Relaxed structures from a DFT study of these cases:
- MoO2Cl2 adsorbed on a full inhibitor layer of aniline (bound by aniline + OH* → C6H6N* + H2O; 2.7 per nm²) on amorphous MoO3 with 4.1 OH per nm² (a model of molybdenum's native oxide)
- the reaction O-H* + MoO2Cl2 → O-MoO2Cl* + HCl at a full inhibitor layer of aniline (bound by aniline + OH* → C6H6N* + H2O; 2.7 per nm²) on amorphous MoO3 with 4.1 OH per nm² (a model of molybdenum's native oxide)
- the reaction [C6H6N]* + MoO2Cl2 → Cl* + [C6H6N]MoO2Cl at a full inhibitor layer of aniline (bound by aniline + OH* → C6H6N* + H2O; 2.7 per nm²) on amorphous MoO3 with 4.1 OH per nm² (a model of molybdenum's native oxide)
- MoO2Cl2 adsorbed on a full inhibitor layer of aniline (bound by aniline + OH* → C6H6N* + H2O; 2.7 per nm²), less one molecule per cell, on amorphous MoO3 with 4.1 OH per nm² (a model of molybdenum's native oxide)
- the reaction O-H* + MoO2Cl2 → O-MoO2Cl* + HCl at a full inhibitor layer of aniline (bound by aniline + OH* → C6H6N* + H2O; 2.7 per nm²), less one molecule per cell, on amorphous MoO3 with 4.1 OH per nm² (a model of molybdenum's native oxide)
- the reaction [C6H5N]H* + MoO2Cl2 → [C6H5N]MoO2Cl* + HCl at a full inhibitor layer of aniline (bound by aniline + OH* → C6H6N* + H2O; 2.7 per nm²), less one molecule per cell, on amorphous MoO3 with 4.1 OH per nm² (a model of molybdenum's native oxide)

They can include metastable forms and reference structures, such as a clean host or a free molecule. Learned potentials proposed many of the starting structures, and made any amorphous part.

A slab (C24Cl2H26Mo25N4O73), relaxed in r2SCAN+rVV10 with the first 43 atoms held:
154
Lattice="13 0 0 -6.5 11.2583 0 0 0 30" pbc="T T F"
O -2.151 4.494 6
O -0.95 9.185 7.229
O 8.567 1.091 7.396
Mo -2.117 4.834 7.626
O -1.539 6.527 7.747
O 6.435 5.624 7.984
O 9.152 5.327 8.115
O -0.499 4.087 8.322
O 10.257 3.019 8.43
O 5.813 8.746 8.506
O 2.169 2.164 8.592
O 3.189 4.625 8.637
Mo -1.074 8.255 8.609
O 0.763 7.199 8.722
Mo 8.963 1.84 8.828
O 2.924 8.847 8.979
O 7.749 3.328 9.081
Mo 7.602 5.463 9.164
O -2.623 8.65 9.317
O 4.824 2.537 9.488
Mo 2.947 3.269 9.6
O 0.022 9.267 9.84
O 9.829 0.616 9.915
O -0.38 1.605 9.937
O 7.693 7.056 9.885
Mo 1.635 8.255 9.87
Mo -0.291 3.282 9.985
O -5.095 9.765 10.029
O 7.378 1.193 10.089
Mo 6.277 8.704 10.109
O -2.503 11.09 10.23
Mo 6.331 2.698 10.397
O 1.331 3.843 10.587
O 6.424 4.612 10.554
O -1.199 6.78 10.633
O 5.244 7.024 10.683
O 5.21 9.742 10.908
Mo -3.538 9.984 10.949
O 9.081 5.018 10.977
O -1.529 3.874 11.064
O 2.178 7.141 11.236
O 3.85 4.557 11.278
O 2.118 9.838 11.312
O 2.988 2.062 11.447
Mo 9.02 0.249 11.619
O 9.078 2.447 11.697
Mo 4.904 5.768 11.897
O -2.711 8.59 11.979
O 5.981 2.462 12.057
Mo 9.673 4.038 12.279
Mo -1.506 7.225 12.255
O -4.115 10.888 12.346
O 7.137 8.283 12.416
O 10.286 0.191 12.709
O 7.524 0.515 12.845
O 0.14 7.756 12.76
O -2.123 5.724 12.942
Mo 2.73 1.669 13.118
O 6.147 5.156 13.075
O 3.922 6.677 13.092
O 0.827 1.89 13.154
Mo 1.985 7.172 13.247
O 4.549 0.761 13.404
O 11.107 3.052 13.474
O 8.608 4.376 13.618
Mo 6.211 1.138 13.921
O 3.257 3.058 13.904
O 1.499 5.788 14.087
Mo 7.142 8.352 14.148
Mo -0.586 2.207 14.324
O 2.239 8.435 14.34
O -1.888 7.916 14.427
O 6.575 2.784 14.61
O -4.434 9.179 14.79
O 5.709 9.183 14.755
Mo 6.749 4.687 14.906
O 7.297 6.684 14.868
O 2.42 0.643 14.995
O 11.898 0.667 15.003
O 6.374 0.069 15.238
H 9.61 0.348 15.453
O 0.029 3.178 15.569
O 5.28 4.949 15.653
H 8.795 6.468 15.766
H -1.433 10.617 15.834
Mo -2.306 8.137 16.075
N 3.199 10.799 16.07
O 10.123 2.956 16.22
O -3.343 6.412 16.245
O -2.235 10.114 16.155
O 7.898 4.554 16.258
Mo 5.053 10.342 16.436
Mo -4.197 10.868 16.411
O -5.928 10.654 16.634
O 4.785 1.939 16.687
H -0.673 4.567 16.683
H 8.38 1.601 16.998
O -0.946 7.755 16.965
H 8.16 8.335 17.019
C 2.186 10.728 17.028
Mo 9.852 4.431 17.059
H 2.249 8.591 17.234
N -3.994 8.823 17.301
N -1.294 4.861 17.445
H 1.277 5.289 17.407
O 5.03 8.971 17.41
C 8.12 0.669 17.485
H 10.934 1.282 17.595
O 2.547 3.24 17.614
C 1.835 9.514 17.622
O 2.774 0.601 17.746
N 11.454 0.446 17.862
Mo 3.97 2.478 18.072
C 0.817 5.54 18.356
C -0.572 5.399 18.5
C 7.278 0.656 18.584
O 9.3 4.163 18.631
Cl 5.287 4.218 18.749
C -3.821 8.579 18.696
C 0.951 9.51 18.689
H 7.558 7.159 18.766
H -2.175 9.941 18.929
C 12.229 0.661 18.98
H 6.896 1.592 18.973
H -1.272 2.753 19.07
H 0.662 8.568 19.136
H 6.396 9.877 19.18
C 0.445 10.709 19.19
H 2.662 6.047 19.305
C 8.34 7.659 19.331
C 1.588 5.962 19.424
C -2.818 9.221 19.419
C -0.709 1.952 19.534
C 6.45 10.878 19.587
C -1.182 5.755 19.709
H -2.258 5.69 19.816
Cl 4.104 1.452 20.15
H -0.212 10.707 20.05
C 0.072 2.198 20.647
C 0.986 6.276 20.641
C 8.504 7.39 20.683
C -5.784 11.134 20.709
C -0.396 6.182 20.77
C -2.662 8.944 20.767
H 0.126 3.204 21.046
C 0.789 1.162 21.24
H 7.849 6.675 21.166
H -5.226 10.325 21.166
H -1.886 9.453 21.327
C -3.498 8.033 21.407
H 1.59 6.611 21.476
H -0.874 6.448 21.705
H 1.412 1.358 22.104
H -3.374 7.827 22.463

A slab (C24H26Mo24N4O71), relaxed in r2SCAN+rVV10 with the first 43 atoms held:
149
Lattice="13 0 0 -6.5 11.2583 0 0 0 30" pbc="T T F"
O -2.151 4.494 6
O -0.95 9.185 7.229
O 8.567 1.091 7.396
Mo -2.117 4.834 7.626
O -1.539 6.527 7.747
O 6.435 5.624 7.984
O 9.152 5.327 8.115
O -0.499 4.087 8.322
O 10.257 3.019 8.43
O 5.813 8.746 8.506
O 2.169 2.164 8.592
O 3.189 4.625 8.637
Mo -1.074 8.255 8.609
O 0.763 7.199 8.722
Mo 8.963 1.84 8.828
O 2.924 8.847 8.979
O 7.749 3.328 9.081
Mo 7.602 5.463 9.164
O -2.623 8.65 9.317
O 4.824 2.537 9.488
Mo 2.947 3.269 9.6
O 0.022 9.267 9.84
O 9.829 0.616 9.915
O -0.38 1.605 9.937
O 7.693 7.056 9.885
Mo 1.635 8.255 9.87
Mo -0.291 3.282 9.985
O -5.095 9.765 10.029
O 7.378 1.193 10.089
Mo 6.277 8.704 10.109
O -2.503 11.09 10.23
Mo 6.331 2.698 10.397
O 1.331 3.843 10.587
O 6.424 4.612 10.554
O -1.199 6.78 10.633
O 5.244 7.024 10.683
O 5.21 9.742 10.908
Mo -3.538 9.984 10.949
O 9.081 5.018 10.977
O -1.529 3.874 11.064
O 2.178 7.141 11.236
O 3.85 4.557 11.278
O 2.118 9.838 11.312
O 2.982 2.052 11.435
Mo 9.034 0.247 11.622
O 9.091 2.44 11.687
Mo 4.899 5.77 11.899
O -2.71 8.588 11.983
O 6.002 2.471 12.064
Mo 9.669 4.034 12.278
Mo -1.51 7.222 12.255
O -4.12 10.887 12.341
O 7.129 8.28 12.415
O 10.309 0.18 12.699
O 0.138 7.757 12.756
O 7.556 0.526 12.874
O -2.135 5.722 12.941
Mo 2.723 1.675 13.114
O 0.82 1.906 13.122
O 6.125 5.151 13.095
O 3.917 6.685 13.088
Mo 1.981 7.187 13.247
O 4.564 0.765 13.349
O 11.106 3.061 13.481
O 8.586 4.348 13.609
Mo 6.205 1.161 13.894
O 3.271 3.075 13.87
O 1.504 5.81 14.104
Mo 7.153 8.347 14.149
Mo -0.578 2.208 14.309
O 2.243 8.461 14.327
O -1.87 7.896 14.432
O 6.476 2.8 14.637
O -4.407 9.14 14.773
O 5.735 9.188 14.779
Mo 6.734 4.706 14.927
O 7.305 6.672 14.871
O 2.454 0.679 14.954
O 11.909 0.672 14.986
O 6.31 0.131 15.258
H 9.681 0.364 15.457
O 0.067 3.167 15.554
O 5.297 4.991 15.727
H 8.774 6.486 15.78
H -1.407 10.617 15.798
Mo -2.315 8.155 16.069
O -2.224 10.121 16.113
N 3.254 10.829 16.092
O 10.136 2.961 16.208
O 7.917 4.532 16.244
O -3.362 6.433 16.259
Mo -4.152 10.923 16.415
Mo 5.109 10.365 16.468
H -0.653 4.502 16.594
O -5.904 10.692 16.625
H 8.332 1.636 16.836
Mo 9.89 4.448 17.029
O -0.97 7.779 16.985
C 2.211 10.784 17.016
H -4.84 8.403 17.056
H 1.361 5.037 17.293
N -3.98 8.876 17.321
C 8.078 0.727 17.368
N -1.242 4.85 17.36
H 2.335 8.667 17.363
O 5.062 8.988 17.437
H 10.93 1.288 17.644
O 2.816 0.63 17.706
C 1.871 9.597 17.669
N 11.487 0.471 17.891
C 0.929 5.386 18.225
C 7.167 0.749 18.411
C -0.466 5.37 18.383
O 9.369 4.213 18.619
H 6.705 1.687 18.697
C -3.772 8.624 18.708
C 0.935 9.625 18.69
H 7.674 7.136 18.802
H -2.186 10.053 18.914
C 12.281 0.7 18.995
H -1.282 2.774 19.126
H 2.813 5.833 19.126
C 0.354 10.831 19.081
H 0.658 8.701 19.183
H 6.5 9.932 19.164
C 1.737 5.83 19.256
C 8.447 7.663 19.354
C -2.78 9.3 19.416
C -0.68 1.985 19.563
C -1.036 5.837 19.574
C 6.542 10.932 19.576
H -2.113 5.86 19.689
H -0.344 10.855 19.908
C 1.173 6.269 20.452
C -0.211 6.273 20.6
C 0.126 2.242 20.656
C 8.657 7.386 20.698
C -5.668 11.198 20.68
C -2.572 9.009 20.755
H 0.161 3.246 21.064
H -5.084 10.397 21.117
C 0.89 1.223 21.218
H 8.046 6.638 21.188
H 1.808 6.622 21.256
H -1.799 9.537 21.301
C -3.351 8.055 21.404
H -0.658 6.631 21.52
H 1.526 1.427 22.071
H -3.188 7.839 22.452

A slab (C24Cl2H26Mo25N4O73), relaxed in r2SCAN+rVV10 with the first 43 atoms held:
154
Lattice="13 0 0 -6.5 11.2583 0 0 0 30" pbc="T T F"
O -2.151 4.494 6
O -0.95 9.185 7.229
O 8.567 1.091 7.396
Mo -2.117 4.834 7.626
O -1.539 6.527 7.747
O 6.435 5.624 7.984
O 9.152 5.327 8.115
O -0.499 4.087 8.322
O 10.257 3.019 8.43
O 5.813 8.746 8.506
O 2.169 2.164 8.592
O 3.189 4.625 8.637
Mo -1.074 8.255 8.609
O 0.763 7.199 8.722
Mo 8.963 1.84 8.828
O 2.924 8.847 8.979
O 7.749 3.328 9.081
Mo 7.602 5.463 9.164
O -2.623 8.65 9.317
O 4.824 2.537 9.488
Mo 2.947 3.269 9.6
O 0.022 9.267 9.84
O 9.829 0.616 9.915
O -0.38 1.605 9.937
O 7.693 7.056 9.885
Mo 1.635 8.255 9.87
Mo -0.291 3.282 9.985
O -5.095 9.765 10.029
O 7.378 1.193 10.089
Mo 6.277 8.704 10.109
O -2.503 11.09 10.23
Mo 6.331 2.698 10.397
O 1.331 3.843 10.587
O 6.424 4.612 10.554
O -1.199 6.78 10.633
O 5.244 7.024 10.683
O 5.21 9.742 10.908
Mo -3.538 9.984 10.949
O 9.081 5.018 10.977
O -1.529 3.874 11.064
O 2.178 7.141 11.236
O 3.85 4.557 11.278
O 2.118 9.838 11.312
O 2.983 2.055 11.45
Mo 9.037 0.248 11.624
O 9.092 2.44 11.699
Mo 4.893 5.776 11.898
O -2.712 8.586 11.987
O 6.005 2.466 12.063
Mo 9.667 4.039 12.282
Mo -1.508 7.222 12.255
O -4.12 10.885 12.342
O 7.086 8.272 12.417
O 10.322 0.18 12.687
O 0.14 7.77 12.751
O 7.563 0.522 12.887
O -2.13 5.717 12.935
Mo 2.74 1.657 13.124
O 6.132 5.162 13.079
O 3.92 6.697 13.089
O 0.833 1.88 13.17
Mo 1.986 7.219 13.248
O 4.582 0.75 13.354
O 11.12 3.063 13.475
O 8.586 4.36 13.612
Mo 6.218 1.154 13.915
O 3.281 3.049 13.899
O 1.518 5.856 14.13
Mo 7.127 8.359 14.148
Mo -0.579 2.22 14.328
O 2.264 8.508 14.305
O -1.852 7.85 14.446
O 6.463 2.808 14.628
O -4.406 9.13 14.709
O 5.728 9.248 14.8
Mo 6.704 4.713 14.918
O 7.266 6.693 14.884
O 2.508 0.625 14.962
O 11.897 0.695 15.035
O 6.33 0.148 15.296
O 0.06 3.203 15.554
O 5.25 4.987 15.698
H 8.816 6.404 15.777
H -1.366 10.542 15.836
H 9.777 0.661 16
Mo -2.271 8.05 16.097
O 10.038 2.903 16.154
O 7.858 4.538 16.247
O -3.323 6.333 16.249
O -2.17 10.032 16.153
Mo -4.092 10.844 16.398
N 3.316 10.962 16.363
Mo 5.172 10.391 16.483
O -5.842 10.586 16.592
H -0.687 4.391 16.744
H 8.19 8.312 16.935
O -0.926 7.642 16.998
Mo 9.843 4.346 17.06
H 2.451 8.573 17.208
C 2.251 10.717 17.212
N -3.966 8.774 17.261
H 8.276 1.558 17.355
O 4.886 9.002 17.357
N -1.313 4.715 17.491
H 1.286 4.973 17.548
C 1.944 9.421 17.649
O 2.824 0.57 17.697
C 8.039 0.563 17.717
H 3.718 3.411 17.842
H 6.065 4.16 18.009
Cl 11.841 0.69 18.22
C 0.803 5.288 18.468
O 9.207 4.077 18.601
C -0.598 5.241 18.556
H 7.594 6.997 18.603
C 0.995 9.249 18.638
C 7.103 0.377 18.718
C -3.877 8.517 18.665
C 4.243 3.352 18.79
H 1.913 2.427 18.874
C 5.56 3.776 18.888
H 0.757 8.253 18.984
H -2.367 9.997 19.028
H 6.589 1.233 19.138
C 8.3 7.538 19.227
C 0.35 10.354 19.194
C 1.551 5.723 19.549
H 2.632 5.74 19.48
C -2.981 9.22 19.466
C -1.235 5.695 19.717
N 2.247 2.461 19.834
H -2.317 5.686 19.78
C 3.581 2.854 19.922
H -0.354 10.209 20.003
C 6.24 3.707 20.101
H 7.277 4.011 20.156
O -0.606 2.703 20.572
C 8.375 7.27 20.587
C 0.917 6.129 20.721
C -0.473 6.124 20.791
C -2.91 8.939 20.821
H 7.724 6.519 21.017
C 4.27 2.774 21.138
Mo 0.884 2.195 21.184
C 5.586 3.203 21.221
C -3.728 7.967 21.388
H -2.224 9.497 21.447
H 1.504 6.455 21.57
H -0.972 6.451 21.695
Cl -5.664 11.236 21.714
H 3.768 2.384 22.016
H 6.108 3.132 22.167
O 1.326 3.098 22.544
H -3.678 7.766 22.45

A slab (C18ClH20Mo24N3O71), relaxed in r2SCAN+rVV10 with the first 43 atoms held:
137
Lattice="13 0 0 -6.5 11.2583 0 0 0 30" pbc="T T F"
O -2.151 4.494 6
O -0.95 9.185 7.229
O 8.567 1.091 7.396
Mo -2.117 4.834 7.626
O -1.539 6.527 7.747
O 6.435 5.624 7.984
O 9.152 5.327 8.115
O -0.499 4.087 8.322
O 10.257 3.019 8.43
O 5.813 8.746 8.506
O 2.169 2.164 8.592
O 3.189 4.625 8.637
Mo -1.074 8.255 8.609
O 0.763 7.199 8.722
Mo 8.963 1.84 8.828
O 2.924 8.847 8.979
O 7.749 3.328 9.081
Mo 7.602 5.463 9.164
O -2.623 8.65 9.317
O 4.824 2.537 9.488
Mo 2.947 3.269 9.6
O 0.022 9.267 9.84
O 9.829 0.616 9.915
O -0.38 1.605 9.937
O 7.693 7.056 9.885
Mo 1.635 8.255 9.87
Mo -0.291 3.282 9.985
O -5.095 9.765 10.029
O 7.378 1.193 10.089
Mo 6.277 8.704 10.109
O -2.503 11.09 10.23
Mo 6.331 2.698 10.397
O 1.331 3.843 10.587
O 6.424 4.612 10.554
O -1.199 6.78 10.633
O 5.244 7.024 10.683
O 5.21 9.742 10.908
Mo -3.538 9.984 10.949
O 9.081 5.018 10.977
O -1.529 3.874 11.064
O 2.178 7.141 11.236
O 3.85 4.557 11.278
O 2.118 9.838 11.312
O 2.981 2.052 11.451
Mo 9.038 0.248 11.625
O 9.091 2.439 11.692
Mo 4.893 5.776 11.898
O -2.712 8.585 11.988
O 6.005 2.467 12.063
Mo 9.666 4.037 12.282
Mo -1.508 7.221 12.255
O -4.118 10.883 12.344
O 7.096 8.28 12.416
O 10.324 0.179 12.687
O 0.139 7.77 12.75
O 7.566 0.526 12.89
O -2.13 5.715 12.935
Mo 2.745 1.658 13.127
O 6.134 5.165 13.078
O 3.919 6.695 13.089
O 0.838 1.874 13.175
Mo 1.983 7.21 13.247
O 4.585 0.747 13.349
O 11.114 3.051 13.47
O 8.586 4.356 13.613
Mo 6.218 1.158 13.914
O 3.289 3.054 13.89
O 1.512 5.84 14.115
Mo 7.141 8.363 14.146
Mo -0.58 2.216 14.324
O 2.257 8.491 14.317
O -1.846 7.844 14.449
O 6.451 2.812 14.631
O -4.394 9.133 14.714
O 5.744 9.253 14.804
Mo 6.693 4.717 14.921
O 7.274 6.696 14.878
O 2.527 0.638 14.982
O 11.898 0.696 15.046
O 6.328 0.151 15.294
O 0.045 3.214 15.543
O 5.242 5.013 15.691
H 8.816 6.399 15.77
H -1.362 10.533 15.836
H 9.771 0.623 15.959
Mo -2.274 8.043 16.098
O 10.003 2.888 16.159
O -3.326 6.328 16.249
O -2.163 10.024 16.16
O 7.847 4.547 16.251
N 3.32 10.929 16.334
Mo -4.08 10.853 16.415
Mo 5.184 10.388 16.488
O -5.836 10.603 16.607
H -0.707 4.333 16.76
H 8.188 8.316 16.927
O -0.939 7.618 17.007
Mo 9.817 4.333 17.062
H 2.461 8.541 17.187
C 2.256 10.683 17.186
H 8.286 1.522 17.327
N -3.969 8.772 17.266
O 4.901 8.992 17.355
N -1.333 4.675 17.499
H 1.274 4.731 17.646
C 1.952 9.389 17.626
O 2.851 0.549 17.726
C 8.048 0.53 17.691
Cl 11.796 0.669 18.241
C 0.786 5.134 18.527
O 9.188 4.063 18.605
C -0.617 5.183 18.571
H 7.631 6.928 18.554
C 1.002 9.217 18.615
C 7.111 0.345 18.691
C -3.886 8.488 18.663
H 0.764 8.221 18.962
H 6.596 1.202 19.107
H -2.413 9.992 19.068
C 8.313 7.477 19.198
C 0.352 10.322 19.167
C -3.014 9.194 19.487
H 2.609 5.528 19.567
C 1.527 5.578 19.607
C -1.257 5.72 19.695
H -2.338 5.787 19.724
H -0.357 10.175 19.971
C 8.384 7.18 20.551
C 0.891 6.09 20.735
C -0.499 6.162 20.768
C -2.949 8.888 20.837
H 7.76 6.393 20.956
C -3.748 7.884 21.376
H -2.278 9.447 21.479
H 1.474 6.444 21.576
H -1.002 6.573 21.634
H -3.698 7.657 22.433

A slab (C18Cl2H21Mo25N3O74), relaxed in r2SCAN+rVV10 with the first 43 atoms held:
143
Lattice="13 0 0 -6.5 11.2583 0 0 0 30" pbc="T T F"
O -2.151 4.494 6
O -0.95 9.185 7.229
O 8.567 1.091 7.396
Mo -2.117 4.834 7.626
O -1.539 6.527 7.747
O 6.435 5.624 7.984
O 9.152 5.327 8.115
O -0.499 4.087 8.322
O 10.257 3.019 8.43
O 5.813 8.746 8.506
O 2.169 2.164 8.592
O 3.189 4.625 8.637
Mo -1.074 8.255 8.609
O 0.763 7.199 8.722
Mo 8.963 1.84 8.828
O 2.924 8.847 8.979
O 7.749 3.328 9.081
Mo 7.602 5.463 9.164
O -2.623 8.65 9.317
O 4.824 2.537 9.488
Mo 2.947 3.269 9.6
O 0.022 9.267 9.84
O 9.829 0.616 9.915
O -0.38 1.605 9.937
O 7.693 7.056 9.885
Mo 1.635 8.255 9.87
Mo -0.291 3.282 9.985
O -5.095 9.765 10.029
O 7.378 1.193 10.089
Mo 6.277 8.704 10.109
O -2.503 11.09 10.23
Mo 6.331 2.698 10.397
O 1.331 3.843 10.587
O 6.424 4.612 10.554
O -1.199 6.78 10.633
O 5.244 7.024 10.683
O 5.21 9.742 10.908
Mo -3.538 9.984 10.949
O 9.081 5.018 10.977
O -1.529 3.874 11.064
O 2.178 7.141 11.236
O 3.85 4.557 11.278
O 2.118 9.838 11.312
O 3.006 2.054 11.42
Mo 9.041 0.244 11.621
O 9.082 2.442 11.704
Mo 4.897 5.767 11.904
O -2.716 8.578 11.988
O 5.985 2.452 12.058
Mo 9.671 4.041 12.276
Mo -1.517 7.207 12.26
O -4.106 10.891 12.34
O 6.994 8.364 12.557
O 10.303 0.186 12.717
O 7.528 0.489 12.817
O 0.115 7.757 12.785
O -2.101 5.674 12.923
O 0.803 1.924 13.039
Mo 2.734 1.701 13.1
O 6.096 5.071 13.077
O 3.925 6.697 13.092
Mo 1.997 7.233 13.252
O 4.534 0.839 13.452
O 11.104 3.025 13.461
O 8.602 4.388 13.611
O 3.187 3.134 13.848
Mo 6.242 1.153 13.895
O 1.529 5.894 14.169
Mo -0.527 2.266 14.268
Mo 7.02 8.384 14.291
O 2.269 8.548 14.277
O -1.998 7.767 14.469
O 6.677 2.742 14.604
O 2.305 0.707 14.908
Mo 6.759 4.712 14.914
O 7.013 6.662 14.871
O -4.474 9.062 14.898
O 5.69 9.321 14.994
O 12.018 0.753 15.09
O 6.375 0.091 15.234
O 0.135 3.327 15.411
H 9.778 0.763 15.71
O 5.294 4.678 15.707
H -1.384 10.645 15.675
O -2.27 10.191 15.839
O 10.156 3.057 16.143
Mo -2.414 8.235 16.069
O 7.945 4.597 16.248
N 3.349 11.183 16.287
H -0.648 4.684 16.444
Mo -4.081 11.031 16.411
O -3.507 6.632 16.61
Mo 5.199 10.666 16.598
H 8.53 6.8 16.677
O -5.822 10.79 16.803
H 8.193 1.85 16.929
O -1.016 7.984 16.944
Mo 9.889 4.524 17
O 4.4 6.839 16.995
C 2.239 11.032 17.11
N -1.24 5.01 17.215
H 1.375 5.141 17.226
C 7.951 0.902 17.395
H 2.498 8.916 17.414
O -3.731 9.199 17.407
O 2.996 0.861 17.546
O 7.052 7.619 17.598
H -4.56 8.725 17.624
O 5.039 9.269 17.645
C 1.92 9.793 17.678
H 10.976 1.523 17.873
N 11.653 0.776 18.012
C 0.918 5.52 18.134
C -0.482 5.546 18.244
Mo 5.467 7.282 18.21
C 6.875 0.793 18.259
H 6.272 1.667 18.476
C 0.832 9.695 18.525
O 9.5 4.202 18.608
C 0.06 10.819 18.821
H 0.571 8.732 18.943
C -0.496 1.052 19.063
Cl 5.888 5.241 19.144
H 2.776 5.88 19.116
H -1.207 3.077 19.244
C 1.699 5.944 19.194
H 6.852 10.333 19.208
C -1.075 6.05 19.409
H -2.154 6.096 19.49
H -0.798 10.728 19.477
C 0.365 0.081 19.6
C -0.516 2.338 19.632
Cl 4.623 8.096 20.2
C 1.111 6.431 20.359
C -0.276 6.487 20.455
C 1.21 0.412 20.644
C 0.339 2.657 20.669
H -4.628 10.915 21.05
H 0.325 3.66 21.078
C 1.215 1.7 21.173
H 1.733 6.774 21.177
H -0.743 6.877 21.352
H 1.891 1.953 21.98

A slab (C18ClH20Mo25N3O74), relaxed in r2SCAN+rVV10 with the first 43 atoms held:
141
Lattice="13 0 0 -6.5 11.2583 0 0 0 30" pbc="T T F"
O -2.151 4.494 6
O -0.95 9.185 7.229
O 8.567 1.091 7.396
Mo -2.117 4.834 7.626
O -1.539 6.527 7.747
O 6.435 5.624 7.984
O 9.152 5.327 8.115
O -0.499 4.087 8.322
O 10.257 3.019 8.43
O 5.813 8.746 8.506
O 2.169 2.164 8.592
O 3.189 4.625 8.637
Mo -1.074 8.255 8.609
O 0.763 7.199 8.722
Mo 8.963 1.84 8.828
O 2.924 8.847 8.979
O 7.749 3.328 9.081
Mo 7.602 5.463 9.164
O -2.623 8.65 9.317
O 4.824 2.537 9.488
Mo 2.947 3.269 9.6
O 0.022 9.267 9.84
O 9.829 0.616 9.915
O -0.38 1.605 9.937
O 7.693 7.056 9.885
Mo 1.635 8.255 9.87
Mo -0.291 3.282 9.985
O -5.095 9.765 10.029
O 7.378 1.193 10.089
Mo 6.277 8.704 10.109
O -2.503 11.09 10.23
Mo 6.331 2.698 10.397
O 1.331 3.843 10.587
O 6.424 4.612 10.554
O -1.199 6.78 10.633
O 5.244 7.024 10.683
O 5.21 9.742 10.908
Mo -3.538 9.984 10.949
O 9.081 5.018 10.977
O -1.529 3.874 11.064
O 2.178 7.141 11.236
O 3.85 4.557 11.278
O 2.118 9.838 11.312
O 2.975 2.068 11.455
Mo 9.048 0.244 11.628
O 9.1 2.44 11.696
Mo 4.892 5.769 11.903
O -2.712 8.589 11.986
O 5.996 2.453 12.063
Mo 9.661 4.04 12.289
Mo -1.497 7.228 12.251
O -4.122 10.895 12.342
O 7.074 8.392 12.544
O 10.32 0.17 12.708
O 0.163 7.775 12.705
O 7.561 0.523 12.864
O -2.138 5.73 12.934
Mo 2.742 1.668 13.128
O 6.091 5.079 13.071
O 3.922 6.69 13.098
O 0.859 2.009 13.215
Mo 1.986 7.203 13.245
O 4.558 0.724 13.351
O 11.11 3.066 13.482
O 8.572 4.34 13.618
Mo 6.206 1.136 13.886
O 3.354 3.022 13.915
O 1.492 5.832 14.101
Mo 7.14 8.348 14.27
O 2.243 8.481 14.32
Mo -0.556 2.326 14.377
O -1.724 7.871 14.389
O 6.465 2.768 14.662
O 7.25 6.61 14.75
Mo 6.663 4.677 14.93
O -4.32 8.99 14.869
O 2.415 0.618 14.987
O 5.765 9.233 14.987
O 12.036 0.766 15.096
O 6.322 0.08 15.228
H 8.883 6.375 15.482
O -0.017 3.341 15.626
O 5.192 4.983 15.648
H 9.767 0.593 15.711
H -1.326 10.515 15.765
Mo -2.272 8.023 15.998
O -2.154 10.004 16.045
O 10.073 3.142 16.122
O -3.334 6.378 16.075
N 3.321 10.966 16.211
O 7.77 4.57 16.327
Mo -4.016 10.823 16.397
Mo 5.203 10.502 16.569
O -5.715 10.445 16.766
O -0.988 7.542 16.949
H 8.204 1.608 16.961
H -0.927 4.759 17.013
C 2.199 10.776 17.009
H 2.41 8.644 17.206
Mo 9.618 4.316 17.273
O 6.775 7.473 17.327
C 7.936 0.64 17.369
O -3.683 8.786 17.447
H -0.361 1.442 17.457
C 1.858 9.519 17.523
O 2.954 0.554 17.674
O 4.762 9.389 17.725
N 11.98 0.757 17.819
N -1.573 4.832 17.801
H 0.97 5.416 17.943
C 6.891 0.521 18.268
Mo 8.091 7.745 18.338
C 0.806 9.41 18.42
H 6.328 1.402 18.553
O 9.075 3.496 18.64
O 8.802 6.218 18.644
H 0.548 8.437 18.818
C 0.073 10.534 18.8
C -0.927 5.26 18.949
C 0.451 5.526 18.89
C 11.702 0.975 19.149
H 0.25 2.464 19.338
H 3.567 10.828 19.286
H -0.748 10.435 19.5
C 10.684 0.278 19.822
C -0.538 1.926 19.855
C 1.135 5.92 20.027
H 2.198 6.119 19.966
H -2.657 5.177 20.226
C -1.601 5.403 20.168
Cl 7.386 8.729 20.228
C 10.453 0.525 21.162
C -0.783 2.162 21.194
C 0.46 6.075 21.236
C -0.905 5.812 21.295
H -0.189 2.899 21.719
H 3.157 11.249 21.667
C 11.213 1.462 21.858
H 0.994 6.398 22.12
H -1.436 5.921 22.233
H 11.016 1.654 22.905
